Relaxed structures from a DFT study of the MnP-type PtSi(010) / 3 O atoms per nm² / MnP-type PtSi(010) junction

They can include metastable forms and reference structures, such as a clean host or a free molecule. Learned potentials proposed many of the starting structures, and made any amorphous part.

One of the parted halves (30 Pt and 31 Si atoms), relaxed in r2SCAN with the first 24 atoms held:
61
Lattice="8.1829 0 0 0.4734 8.1692 0 0 0 39" pbc="T T F"
Pt 1.528 0.214 27.741
Pt 7.296 1.797 27.741
Si 4.886 1.958 27.741
Si 1.507 2.63 27.741
Pt 5.856 4.299 27.741
Pt 3.442 5.881 27.741
Si 1.031 6.042 27.741
Si 5.836 6.715 27.741
Pt 5.673 0.158 29.547
Pt 3.258 1.741 29.547
Si 7.607 3.409 29.547
Si 4.229 4.082 29.547
Pt 1.818 4.243 29.547
Pt 7.586 5.825 29.547
Si 3.752 7.494 29.547
Si 8.557 8.167 29.547
Pt 1.528 0.214 31.352
Pt 7.296 1.797 31.352
Si 4.886 1.958 31.352
Si 1.507 2.63 31.352
Pt 5.856 4.299 31.352
Pt 3.442 5.881 31.352
Si 1.031 6.042 31.352
Si 5.836 6.715 31.352
Si 4.05 4.087 18.961
Si 7.673 3.535 19.06
Pt 1.654 4.361 19.101
Pt 3.308 1.83 19.163
Si 4.595 7.804 19.655
Si 0.872 6.347 20.101
Si 6.661 6.643 20.064
Pt 5.892 4.399 20.477
Si 1.494 2.559 20.573
Pt 3.388 5.93 20.576
Pt 1.561 0.171 20.724
Pt 7.367 1.8 20.728
Si 4.989 2.058 20.676
Pt 5.593 0.103 22.064
Si 4.221 4.204 22.303
Si 7.607 3.486 22.369
Pt 1.77 4.214 22.382
Pt 7.577 5.875 22.36
Si 3.738 7.508 22.351
Si 8.545 8.134 22.363
Pt 3.315 1.808 22.513
Si 5.821 6.751 24.02
Pt 7.299 1.77 24.078
Si 1.501 2.627 24.129
Pt 3.437 5.884 24.146
Si 1.029 6.053 24.135
Pt 1.537 0.213 24.206
Si 4.925 1.997 24.215
Pt 5.871 4.32 24.161
Pt 5.652 0.153 25.87
Si 7.59 3.405 25.925
Si 4.216 4.104 25.943
Pt 1.795 4.236 25.919
Si 3.757 7.493 25.947
Pt 3.258 1.76 25.98
Pt 7.587 5.842 25.958
Si 8.532 8.168 25.954

One of the parted halves (1 O, 28 Pt and 28 Si atoms), relaxed in r2SCAN with the first 24 atoms held:
57
Lattice="8.1829 0 0 0.4734 8.1692 0 0 0 39" pbc="T T F"
Pt 1.628 0.217 6.5
Pt 7.396 1.799 6.5
Si 4.985 1.96 6.5
Si 1.607 2.633 6.5
Pt 5.956 4.301 6.5
Pt 3.541 5.884 6.5
Si 1.13 6.044 6.5
Si 5.935 6.717 6.5
Si 0 0 8.305
Pt 5.772 0.16 8.305
Pt 3.357 1.743 8.305
Si 7.706 3.412 8.305
Si 4.328 4.084 8.305
Pt 1.917 4.245 8.305
Pt 7.685 5.827 8.305
Si 3.852 7.496 8.305
Pt 1.628 0.217 10.11
Pt 7.396 1.799 10.11
Si 4.985 1.96 10.11
Si 1.607 2.633 10.11
Pt 5.956 4.301 10.11
Pt 3.541 5.884 10.11
Si 1.13 6.044 10.11
Si 5.935 6.717 10.11
Si 8.181 0.007 11.925
Pt 5.766 0.161 11.922
Pt 3.353 1.758 11.911
Si 7.697 3.429 11.902
Si 4.317 4.097 11.914
Pt 1.897 4.243 11.905
Pt 7.689 5.85 11.918
Si 3.851 7.51 11.893
Pt 1.622 0.207 13.725
Pt 7.431 1.816 13.667
Si 5.037 1.965 13.673
Si 1.601 2.625 13.721
Pt 5.95 4.29 13.697
Pt 3.546 5.896 13.656
Si 1.129 6.071 13.751
Si 5.937 6.724 13.758
Pt 3.417 1.842 15.388
Pt 1.853 4.263 15.426
Pt 7.657 5.935 15.449
Si 7.736 3.525 15.485
Si 4.283 4.138 15.532
Si 3.788 7.589 15.481
Pt 5.713 0.159 15.571
Si 0.574 8.004 15.731
Pt 7.601 1.745 16.968
Pt 3.599 5.901 17.017
Pt 6.044 4.233 17.053
Si 5.222 2.027 17.186
Pt 1.873 0.326 17.276
Si 1.576 2.707 17.314
Si 5.868 6.607 17.358
O 4.64 1.412 18.592
Si 4.283 8.123 18.588

One of the parted halves (1 O, 30 Pt and 30 Si atoms), relaxed in r2SCAN with the first 24 atoms held:
61
Lattice="8.1829 0 0 0.4734 8.1692 0 0 0 39" pbc="T T F"
Pt 1.528 0.214 27.741
Pt 7.296 1.797 27.741
Si 4.886 1.958 27.741
Si 1.507 2.63 27.741
Pt 5.856 4.299 27.741
Pt 3.442 5.881 27.741
Si 1.031 6.042 27.741
Si 5.836 6.715 27.741
Pt 5.673 0.158 29.547
Pt 3.258 1.741 29.547
Si 7.607 3.409 29.547
Si 4.229 4.082 29.547
Pt 1.818 4.243 29.547
Pt 7.586 5.825 29.547
Si 3.752 7.494 29.547
Si 8.557 8.167 29.547
Pt 1.528 0.214 31.352
Pt 7.296 1.797 31.352
Si 4.886 1.958 31.352
Si 1.507 2.63 31.352
Pt 5.856 4.299 31.352
Pt 3.442 5.881 31.352
Si 1.031 6.042 31.352
Si 5.836 6.715 31.352
Si 7.649 3.608 19.109
Si 4.048 3.926 19.075
Pt 3.331 1.824 19.249
Pt 1.661 4.34 19.156
O 6.031 7.443 19.26
Si 5.379 0.899 19.611
Si 1.055 6.173 20.417
Pt 5.871 4.295 20.49
Si 1.436 2.509 20.611
Si 5.775 6.606 20.645
Pt 7.288 1.8 20.655
Pt 3.49 5.791 20.691
Pt 1.582 0.104 20.76
Pt 7.588 5.882 22.21
Si 8.021 0.029 22.318
Si 7.555 3.453 22.33
Si 4.204 4.041 22.327
Si 3.763 7.526 22.325
Pt 5.605 0.179 22.41
Pt 3.212 1.81 22.388
Pt 1.742 4.219 22.49
Pt 7.29 1.804 24.15
Si 4.873 1.988 24.091
Pt 5.871 4.312 24.128
Si 1.012 6.042 24.089
Pt 1.502 0.167 24.162
Si 1.521 2.573 24.17
Pt 3.457 5.877 24.166
Si 5.813 6.712 24.155
Pt 5.655 0.163 25.944
Pt 3.258 1.755 25.93
Si 7.598 3.418 25.94
Si 4.228 4.088 25.938
Pt 7.582 5.837 25.923
Si 3.74 7.503 25.938
Pt 1.802 4.238 25.952
Si 8.542 8.163 25.951

One of the parted halves (1 O, 29 Pt and 30 Si atoms), relaxed in r2SCAN with the first 24 atoms held:
60
Lattice="8.1829 0 0 0.4734 8.1692 0 0 0 39" pbc="T T F"
Pt 1.628 0.217 6.5
Pt 7.396 1.799 6.5
Si 4.985 1.96 6.5
Si 1.607 2.633 6.5
Pt 5.956 4.301 6.5
Pt 3.541 5.884 6.5
Si 1.13 6.044 6.5
Si 5.935 6.717 6.5
Si 0 0 8.305
Pt 5.772 0.16 8.305
Pt 3.357 1.743 8.305
Si 7.706 3.412 8.305
Si 4.328 4.084 8.305
Pt 1.917 4.245 8.305
Pt 7.685 5.827 8.305
Si 3.852 7.496 8.305
Pt 1.628 0.217 10.11
Pt 7.396 1.799 10.11
Si 4.985 1.96 10.11
Si 1.607 2.633 10.11
Pt 5.956 4.301 10.11
Pt 3.541 5.884 10.11
Si 1.13 6.044 10.11
Si 5.935 6.717 10.11
Pt 1.891 4.247 11.843
Si 8.179 0.008 11.925
Pt 5.75 0.166 11.864
Si 7.686 3.434 11.9
Si 4.332 4.098 11.923
Si 3.845 7.528 11.884
Pt 3.363 1.771 11.982
Pt 7.69 5.851 11.988
Si 1.58 2.591 13.621
Pt 3.537 5.9 13.607
Pt 7.38 1.79 13.654
Si 5.898 6.71 13.662
Pt 1.632 0.207 13.766
Si 4.95 1.986 13.829
Pt 5.972 4.316 13.781
Si 1.084 6.071 13.828
Pt 1.844 4.216 15.261
Pt 5.7 0.161 15.408
Si 8.124 0.018 15.542
Si 7.656 3.507 15.468
Si 4.318 4.037 15.527
Si 3.824 7.509 15.502
Pt 3.394 1.794 15.77
Pt 7.677 5.927 15.783
Pt 3.556 5.752 17.041
Pt 1.636 0.039 17.145
Pt 7.418 1.838 17.103
Si 1.533 2.448 17.141
Si 5.754 6.622 17.275
Pt 5.967 4.291 17.407
Si 1.176 6.072 17.533
Si 5.312 1.103 17.837
Si 4.029 3.036 18.188
O 5.698 7.743 18.496
Pt 1.899 4.128 18.628
Si 7.782 3.625 18.768

One of the parted halves (1 O, 29 Pt and 28 Si atoms), relaxed in r2SCAN with the first 24 atoms held:
58
Lattice="8.1829 0 0 0.4734 8.1692 0 0 0 39" pbc="T T F"
Pt 1.528 0.214 27.741
Pt 7.296 1.797 27.741
Si 4.886 1.958 27.741
Si 1.507 2.63 27.741
Pt 5.856 4.299 27.741
Pt 3.442 5.881 27.741
Si 1.031 6.042 27.741
Si 5.836 6.715 27.741
Pt 5.673 0.158 29.547
Pt 3.258 1.741 29.547
Si 7.607 3.409 29.547
Si 4.229 4.082 29.547
Pt 1.818 4.243 29.547
Pt 7.586 5.825 29.547
Si 3.752 7.494 29.547
Si 8.557 8.167 29.547
Pt 1.528 0.214 31.352
Pt 7.296 1.797 31.352
Si 4.886 1.958 31.352
Si 1.507 2.63 31.352
Pt 5.856 4.299 31.352
Pt 3.442 5.881 31.352
Si 1.031 6.042 31.352
Si 5.836 6.715 31.352
Si 3.328 7.711 19.035
Pt 3.186 1.82 19.116
O 7.108 6.877 19.482
Si 5.895 6.359 20.501
Si 4.932 1.87 20.578
Si 1.488 2.623 20.584
Pt 3.625 5.953 20.619
Pt 7.407 1.717 20.818
Si 8.073 7.451 20.755
Pt 1.514 0.152 20.897
Pt 5.868 4.036 20.865
Pt 5.555 0.037 22.123
Si 7.66 3.443 22.391
Si 4.15 4.042 22.411
Pt 1.787 4.295 22.352
Pt 7.516 5.824 22.433
Si 3.689 7.502 22.399
Pt 3.259 1.744 22.571
Si 1.483 2.611 24.084
Si 1.01 6.153 24.062
Si 5.848 6.717 24.054
Pt 7.346 1.805 24.201
Si 4.936 1.966 24.22
Pt 5.847 4.282 24.239
Pt 3.439 5.873 24.154
Pt 1.572 0.177 24.252
Pt 5.657 0.138 25.875
Pt 1.778 4.241 25.896
Si 3.731 7.509 25.95
Si 8.544 8.164 25.921
Pt 3.259 1.777 26.009
Si 7.602 3.418 25.953
Si 4.196 4.089 25.97
Pt 7.597 5.84 25.966

One of the parted halves (1 O, 28 Pt and 27 Si atoms), relaxed in r2SCAN with the first 24 atoms held:
56
Lattice="8.1829 0 0 0.4734 8.1692 0 0 0 39" pbc="T T F"
Pt 1.628 0.217 6.5
Pt 7.396 1.799 6.5
Si 4.985 1.96 6.5
Si 1.607 2.633 6.5
Pt 5.956 4.301 6.5
Pt 3.541 5.884 6.5
Si 1.13 6.044 6.5
Si 5.935 6.717 6.5
Si 0 0 8.305
Pt 5.772 0.16 8.305
Pt 3.357 1.743 8.305
Si 7.706 3.412 8.305
Si 4.328 4.084 8.305
Pt 1.917 4.245 8.305
Pt 7.685 5.827 8.305
Si 3.852 7.496 8.305
Pt 1.628 0.217 10.11
Pt 7.396 1.799 10.11
Si 4.985 1.96 10.11
Si 1.607 2.633 10.11
Pt 5.956 4.301 10.11
Pt 3.541 5.884 10.11
Si 1.13 6.044 10.11
Si 5.935 6.717 10.11
Si 0.001 0.003 11.947
Pt 5.754 0.137 11.944
Pt 3.36 1.774 11.856
Si 7.702 3.421 11.897
Si 4.285 4.088 11.881
Pt 1.876 4.249 11.935
Pt 7.702 5.851 11.906
Si 3.835 7.509 11.905
Pt 1.708 0.191 13.629
Pt 7.423 1.795 13.629
Pt 5.938 4.275 13.609
Si 5.009 1.953 13.671
Si 1.576 2.588 13.719
Pt 3.55 5.876 13.688
Si 1.125 6.166 13.81
Si 5.945 6.704 13.755
Pt 3.388 1.77 15.423
Si 7.736 3.432 15.427
Pt 1.864 4.261 15.413
Pt 7.626 5.824 15.427
Si 4.267 4.1 15.475
Si 3.804 7.513 15.493
Pt 5.684 0.029 15.605
Pt 1.661 0.128 16.972
Pt 7.461 1.656 16.974
Pt 6.019 4.044 17.005
Si 1.496 2.502 17.065
Pt 3.718 5.866 17.081
Si 8.232 7.413 17.135
Si 5.066 1.896 17.229
Si 5.945 6.396 17.312
O 7.151 6.896 18.344

One of the parted halves (1 O, 30 Pt and 31 Si atoms), relaxed in r2SCAN with the first 24 atoms held:
62
Lattice="8.1829 0 0 0.4734 8.1692 0 0 0 39" pbc="T T F"
Pt 1.528 0.214 27.741
Pt 7.296 1.797 27.741
Si 4.886 1.958 27.741
Si 1.507 2.63 27.741
Pt 5.856 4.299 27.741
Pt 3.442 5.881 27.741
Si 1.031 6.042 27.741
Si 5.836 6.715 27.741
Pt 5.673 0.158 29.547
Pt 3.258 1.741 29.547
Si 7.607 3.409 29.547
Si 4.229 4.082 29.547
Pt 1.818 4.243 29.547
Pt 7.586 5.825 29.547
Si 3.752 7.494 29.547
Si 8.557 8.167 29.547
Pt 1.528 0.214 31.352
Pt 7.296 1.797 31.352
Si 4.886 1.958 31.352
Si 1.507 2.63 31.352
Pt 5.856 4.299 31.352
Pt 3.442 5.881 31.352
Si 1.031 6.042 31.352
Si 5.836 6.715 31.352
Si 4.014 4.082 18.957
Pt 3.26 1.849 19.137
Si 7.629 3.6 19.117
Pt 1.609 4.381 19.1
O 7.659 7.06 19.279
Si 4.217 7.744 19.285
Si 0.775 6.36 20.094
Si 6.257 6.798 20.134
Pt 5.846 4.465 20.431
Si 4.971 2.043 20.642
Si 1.488 2.585 20.6
Pt 3.305 5.923 20.616
Pt 1.565 0.181 20.689
Pt 7.342 1.828 20.758
Pt 5.633 0.123 22.215
Pt 7.592 5.88 22.243
Si 4.217 4.191 22.282
Si 8.559 8.14 22.345
Si 7.603 3.497 22.385
Si 3.749 7.494 22.354
Pt 3.331 1.781 22.484
Pt 1.781 4.198 22.467
Pt 7.319 1.778 24.129
Pt 5.877 4.322 24.107
Si 1.019 6.051 24.09
Si 5.824 6.736 24.07
Pt 1.545 0.193 24.17
Si 4.939 1.989 24.19
Si 1.51 2.6 24.168
Pt 3.443 5.879 24.189
Pt 5.661 0.157 25.91
Pt 3.262 1.755 25.948
Si 7.595 3.415 25.938
Si 4.229 4.101 25.933
Pt 1.799 4.236 25.947
Pt 7.589 5.839 25.914
Si 8.547 8.162 25.943
Si 3.762 7.498 25.957

One of the parted halves (2 O, 29 Pt and 29 Si atoms), relaxed in r2SCAN with the first 24 atoms held:
60
Lattice="8.1829 0 0 0.4734 8.1692 0 0 0 39" pbc="T T F"
Pt 1.628 0.217 6.5
Pt 7.396 1.799 6.5
Si 4.985 1.96 6.5
Si 1.607 2.633 6.5
Pt 5.956 4.301 6.5
Pt 3.541 5.884 6.5
Si 1.13 6.044 6.5
Si 5.935 6.717 6.5
Si 0 0 8.305
Pt 5.772 0.16 8.305
Pt 3.357 1.743 8.305
Si 7.706 3.412 8.305
Si 4.328 4.084 8.305
Pt 1.917 4.245 8.305
Pt 7.685 5.827 8.305
Si 3.852 7.496 8.305
Pt 1.628 0.217 10.11
Pt 7.396 1.799 10.11
Si 4.985 1.96 10.11
Si 1.607 2.633 10.11
Pt 5.956 4.301 10.11
Pt 3.541 5.884 10.11
Si 1.13 6.044 10.11
Si 5.935 6.717 10.11
Si 8.178 0.006 11.914
Pt 5.764 0.169 11.924
Pt 3.349 1.76 11.904
Si 7.695 3.429 11.906
Si 4.32 4.092 11.911
Pt 1.909 4.254 11.897
Pt 7.687 5.85 11.91
Si 3.855 7.509 11.907
Pt 1.611 0.225 13.699
Pt 7.412 1.808 13.691
Si 5 1.976 13.698
Pt 5.938 4.264 13.689
Pt 3.59 5.919 13.703
Si 1.182 6.041 13.711
Si 5.928 6.73 13.75
Si 1.608 2.663 13.757
Pt 7.637 5.899 15.341
Pt 3.336 1.808 15.42
Pt 1.878 4.339 15.402
Si 7.827 3.468 15.464
Si 3.779 7.56 15.548
Si 8.634 8.112 15.544
Pt 5.693 0.141 15.618
Si 4.267 4.185 15.607
Pt 7.496 1.77 17.094
Si 5.113 2.021 17.136
Pt 6.174 4.205 17.136
Pt 1.631 0.192 17.185
Pt 3.989 6.042 17.268
Si 6.298 6.585 17.395
Si 2.583 2.263 17.911
Si 0.928 6.684 18.23
Si 8.058 3.604 18.437
Pt 1.871 4.537 18.354
O 4.152 1.976 18.474
O 7.481 6.98 18.501

One of the parted halves (29 Pt and 29 Si atoms), relaxed in r2SCAN with the first 24 atoms held:
58
Lattice="8.1829 0 0 0.4734 8.1692 0 0 0 39" pbc="T T F"
Pt 1.528 0.214 27.741
Pt 7.296 1.797 27.741
Si 4.886 1.958 27.741
Si 1.507 2.63 27.741
Pt 5.856 4.299 27.741
Pt 3.442 5.881 27.741
Si 1.031 6.042 27.741
Si 5.836 6.715 27.741
Pt 5.673 0.158 29.547
Pt 3.258 1.741 29.547
Si 7.607 3.409 29.547
Si 4.229 4.082 29.547
Pt 1.818 4.243 29.547
Pt 7.586 5.825 29.547
Si 3.752 7.494 29.547
Si 8.557 8.167 29.547
Pt 1.528 0.214 31.352
Pt 7.296 1.797 31.352
Si 4.886 1.958 31.352
Si 1.507 2.63 31.352
Pt 5.856 4.299 31.352
Pt 3.442 5.881 31.352
Si 1.031 6.042 31.352
Si 5.836 6.715 31.352
Pt 3.311 1.9 19.15
Si 4.036 4.102 19.159
Si 4 7.719 19.184
Si 1.48 2.685 20.435
Si 5.824 6.682 20.448
Pt 3.369 5.901 20.596
Pt 1.648 0.266 20.695
Si 5.054 2.033 20.672
Pt 7.453 1.787 20.778
Pt 5.895 4.325 20.783
Si 8.585 8.088 22.244
Pt 5.61 0.131 22.263
Si 7.644 3.51 22.326
Pt 1.757 4.261 22.316
Si 4.166 4.136 22.367
Pt 7.557 5.927 22.415
Si 3.663 7.543 22.361
Pt 3.32 1.805 22.54
Pt 7.332 1.788 24.098
Si 1.494 2.643 24.091
Pt 3.432 5.882 24.128
Si 1.02 6.067 24.11
Si 5.84 6.71 24.093
Pt 1.531 0.215 24.206
Si 4.942 1.963 24.205
Pt 5.845 4.283 24.189
Pt 5.659 0.157 25.9
Si 7.596 3.41 25.921
Pt 1.796 4.24 25.909
Si 3.744 7.497 25.94
Pt 3.259 1.762 25.979
Si 4.211 4.095 25.957
Pt 7.588 5.841 25.954
Si 8.541 8.166 25.95
